Relaxed surfaces of LiInCd2Te4 (I-42m)

Miller indices refer to the conventional cell with roughly a = 6.5 Å, c = 12.9 Å. A slab's termination, or an adsorbate's site, needn't be the most stable one. Unless it was free, the lattice is the bulk crystal's, which may come from another functional.

A (110) slab (6 Cd, 3 In, 3 Li and 12 Te atoms), relaxed in r2SCAN with the first 8 atoms held:
24
Lattice="7.923 0 0 -2.5508 7.5012 0 0 0 25.9406" pbc="T T F"
Li 0 0 11.803
Te 0.054 2.765 11.803
In 2.686 3.751 11.803
Te 2.772 6.56 11.803
Cd 3.962 0 14.11
Te 3.96 2.839 14.137
Cd -1.275 3.751 14.11
Te -1.277 6.589 14.082
Te -0.051 2.873 7
Te 2.636 6.625 7
Li 2.438 3.929 7.578
In 7.524 0.286 7.762
Cd -1.221 3.709 9.423
Cd 1.468 7.463 9.423
Te 3.995 2.813 9.506
Te -1.239 6.562 9.562
In 7.919 0.003 16.433
Te 0.143 2.816 16.387
Te 2.753 6.459 16.387
Li 2.801 3.668 16.625
Cd 3.675 0.384 18.136
Cd 6.192 3.899 18.136
Te -1.329 6.626 18.782
Te 3.843 2.922 19.072

A (102) slab (10 Cd, 5 In, 5 Li and 20 Te atoms), relaxed in r2SCAN:
40
Lattice="6.5241 0 0 0 18.3365 0 0 0 23.6374" pbc="T T F"
Te 1.544 13.788 6.907
Te 1.647 0.043 7.008
Te 1.518 9.118 7.043
Te 1.659 4.52 7.143
Li 2.913 11.499 7.451
Cd 2.892 15.977 7.775
Cd 2.933 6.923 7.873
In 2.941 2.209 7.957
Te 4.965 11.479 9.327
Cd 0.245 13.725 9.344
In 0.106 9.233 9.418
Li 0.17 18.264 9.399
Cd 0.111 4.587 9.546
Te 5.047 16.056 9.541
Te 5.073 2.207 9.682
Te 5.02 6.897 9.674
Cd 3.364 11.497 11.633
Te 1.733 9.147 11.743
Li 3.297 6.847 11.819
In 3.416 16.015 11.819
Te 1.685 18.26 11.787
Te 1.733 4.547 11.894
Te 1.685 13.77 11.851
Cd 3.364 2.196 12.004
Te 5.02 6.797 13.963
Te 5.073 11.487 13.955
Cd 0.111 9.107 14.091
Te 5.047 15.974 14.096
In 0.106 4.461 14.219
Li 0.17 13.766 14.238
Te 4.965 2.214 14.31
Cd 0.245 18.305 14.294
In 2.941 11.485 15.68
Cd 2.933 6.771 15.765
Cd 2.892 16.053 15.862
Li 2.913 2.195 16.187
Te 1.659 9.174 16.494
Te 1.518 4.576 16.595
Te 1.647 13.651 16.629
Te 1.544 18.243 16.73

A (001) slab (4 Cd, 2 In, 2 Li and 8 Te atoms), relaxed in r2SCAN:
16
Lattice="6.5241 0 0 0 6.5241 0 0 0 27.2628" pbc="T T F"
Cd 0 3.262 8.688
Te 4.711 1.35 8.756
Te 1.813 5.174 8.756
Li 3.262 3.262 10.305
In 0 0 10.453
Te 1.631 1.716 11.979
Te 4.893 4.808 11.979
Cd 3.262 0 13.542
Cd 0 3.262 13.721
Te 4.893 1.546 15.284
Te 1.631 4.978 15.284
In 3.262 3.262 16.81
Li 0 0 16.958
Te 1.449 1.912 18.507
Te 5.075 4.612 18.507
Cd 3.262 0 18.575

A (101) slab (12 Cd, 6 In, 6 Li and 24 Te atoms), relaxed in r2SCAN with the first 26 atoms held:
48
Lattice="7.923 0 0 -2.5508 11.891 0 0 0 31.841" pbc="T T F"
Cd 3.962 5.369 11.555
Cd -1.275 11.315 11.555
Te -0.086 1.807 12.28
Te 2.601 7.753 12.28
Li 5.237 1.214 13.01
Li 0 7.159 13.01
Te 3.963 3.557 13.74
Te -1.273 9.503 13.74
Cd 1.275 3.003 14.465
Cd 3.962 8.949 14.465
Te -0.054 5.415 15.156
Te 2.633 11.36 15.156
In 5.237 4.793 15.921
In 0 10.739 15.921
Te 1.277 1.234 16.685
Te 3.963 7.18 16.685
Cd 6.512 0.637 17.376
Cd 1.275 6.583 17.376
Te 5.151 3.021 18.101
Te -0.086 8.966 18.101
Li 2.551 2.427 18.831
Li 5.237 8.373 18.831
Te 1.277 4.771 19.561
Te 3.963 10.716 19.561
Cd 6.512 4.217 20.286
Cd 1.275 10.162 20.286
Te 1.549 8.465 7.693
Li 7.569 0.191 7.763
Te 6.68 2.665 7.793
Cd -0.669 7.863 9.108
Te 2.693 4.327 9.219
Cd 4.387 2.13 9.255
Te 5.385 10.008 9.361
In 2.686 9.398 9.994
In 0.149 3.532 10.058
Te -1.226 5.871 10.933
Te 1.453 11.826 10.904
Te 5.042 6.594 20.906
Te 2.45 0.662 20.951
In 7.687 0.174 21.761
In 2.434 5.882 21.867
Te 1.159 8.353 22.491
Te 6.56 2.577 22.617
Cd 3.775 2.433 22.669
Cd -1.661 8.315 22.658
Te 2.476 4.355 24.105
Li 2.87 9.575 24.104
Te 5.351 10.469 24.081
